Relaxed structures: In0.875Ga0.125As/In0.8125Ga0.1875As0.75P0.25 on GaSb(001)

Each layer is strained to the substrate's lattice, and an alloy is one quasirandom cell.

Bulk In0.8125Ga0.1875As0.75P0.25, strained in its (001) plane (12 As, 3 Ga, 13 In and 4 P atoms), relaxed in r2SCAN+rVV10:
32
Lattice="8.6394 0 0 0 8.6394 0 0 0 11.5571" pbc="T T T"
Ga 4.314 0.001 0.724
In 0.006 8.637 0.719
Ga 4.319 4.321 0.814
In 8.637 4.326 0.799
P 2.283 4.33 2.12
P 6.354 4.33 2.122
As 2.265 8.636 2.096
As 6.375 8.636 2.097
In 2.227 2.191 3.553
In 6.412 2.197 3.565
In 2.26 6.457 3.584
In 6.376 6.451 3.596
As 0.006 2.183 4.979
As 0.006 6.458 4.973
As 4.313 2.074 5.147
P 4.311 6.561 5.133
In 0.048 4.324 6.52
In 4.28 4.363 6.505
In 0.003 8.636 6.462
Ga 4.315 8.582 6.462
As 6.469 4.324 7.95
As 2.271 8.629 7.879
As 6.368 8.627 7.872
P 2.178 4.326 7.956
In 6.413 2.146 9.414
In 2.226 2.189 9.381
In 2.219 6.447 9.395
In 6.421 6.487 9.429
As 0.007 2.174 10.817
As 0.008 6.466 10.823
As 4.312 2.182 11.013
As 4.312 6.459 11.015

A superlattice of the two layers (41 As, 8 Ga, 40 In and 7 P atoms), relaxed in r2SCAN:
96
Lattice="8.6394 0 0 0 8.6394 0 0 0 35.1857" pbc="T T T"
In 0.004 0.004 0.673
In 0.003 4.319 0.725
In 4.313 8.593 0.716
Ga 4.317 4.372 0.75
As 6.386 4.33 2.142
As 2.148 0.01 2.213
As 2.253 4.321 2.158
As 6.489 8.638 2.192
In 2.181 2.179 3.729
In 6.454 2.177 3.681
In 2.166 6.471 3.693
In 6.47 6.471 3.687
As 8.613 2.166 5.214
As 4.321 6.487 5.208
As 8.634 6.475 5.192
As 4.342 2.157 5.256
In 4.342 4.345 6.738
In 8.61 4.336 6.725
In 8.609 8.623 6.74
In 4.34 8.618 6.751
As 2.161 0.003 8.227
As 2.152 4.319 8.197
As 6.482 4.417 8.292
As 6.468 8.537 8.322
In 2.171 2.177 9.722
In 6.468 2.172 9.724
In 2.166 6.465 9.716
Ga 6.465 6.459 9.724
As 8.537 6.485 11.113
As 0 2.151 11.206
As 4.413 6.391 11.165
As 4.321 2.252 11.254
Ga 4.343 4.34 12.607
In 4.342 8.619 12.641
In 8.619 4.344 12.656
In 8.614 8.613 12.687
As 2.285 4.346 14.017
As 6.356 4.323 14.061
As 2.18 8.622 14.15
As 6.457 0.002 14.2
In 2.228 2.206 15.592
In 6.416 2.207 15.645
In 2.234 6.44 15.631
In 6.409 6.437 15.642
As 0.013 2.22 17.044
As 0.004 6.425 17.039
As 4.309 2.188 17.242
As 4.319 6.455 17.257
Ga 4.32 0.004 18.518
In 8.638 8.635 18.457
In 0.007 4.33 18.627
Ga 4.318 4.319 18.619
P 2.29 4.332 19.938
P 6.354 4.33 19.931
As 2.252 8.635 19.871
As 6.387 8.638 19.884
In 2.226 2.182 21.354
In 6.416 2.194 21.369
In 2.261 6.467 21.388
In 6.379 6.456 21.398
As 0.009 2.182 22.79
As 0.007 6.456 22.784
P 4.314 6.563 22.941
As 4.314 2.073 22.952
In 0.05 4.322 24.337
In 4.283 4.363 24.327
In 0.004 8.635 24.273
Ga 4.317 8.584 24.268
As 2.274 8.628 25.688
As 6.368 8.627 25.683
P 2.178 4.325 25.785
As 6.474 4.323 25.782
In 6.417 2.134 27.243
In 2.225 2.178 27.206
In 2.217 6.456 27.218
In 6.424 6.498 27.254
As 0.01 2.14 28.654
As 0.01 6.495 28.657
As 4.311 2.17 28.842
As 4.311 6.466 28.841
In 8.638 4.323 30.139
Ga 4.313 8.637 30.134
Ga 4.32 4.32 30.185
In 0.016 8.632 30.178
P 2.268 4.326 31.467
P 6.37 4.327 31.469
As 6.353 8.628 31.54
As 2.294 8.629 31.56
In 2.235 2.239 32.962
In 6.403 2.232 32.957
In 2.267 6.395 32.997
In 6.371 6.401 32.997
As 8.638 2.183 34.366
As 0.001 6.458 34.373
As 4.319 2.281 34.571
P 4.317 6.355 34.561
